Relaxed crystal structures

TiSnO4 (I41md), relaxed in HSE06:
{"group": "I4_1md", "cell": {"a": 6.601, "c": 6.155}, "sites": [["Ti", "4a", 0, 0, 0], ["Sn", "4a", 0, 0, 0.4981], ["O", "8b", 0, 0.1963, 0.2364], ["O", "8b", 0, 0.1928, 0.7595]]}

HfTiO4 (Cmmm), relaxed in HSE06:
{"group": "Cmmm", "cell": {"a": 6.619, "b": 6.684, "c": 3.098}, "sites": [["Ti", "2a", 0, 0, 0], ["Hf", "2c", 0.5, 0, 0.5], ["O", "4g", 0.2947, 0, 0], ["O", "4j", 0, 0.186, 0.5]]}

TiSiO4 (Cmmm), relaxed in HSE06:
{"group": "Cmmm", "cell": {"a": 6.198, "b": 6.275, "c": 2.784}, "sites": [["Ti", "2a", 0, 0, 0], ["Si", "2c", 0.5, 0, 0.5], ["O", "4h", 0.2095, 0, 0.5], ["O", "4i", 0, 0.3173, 0]]}
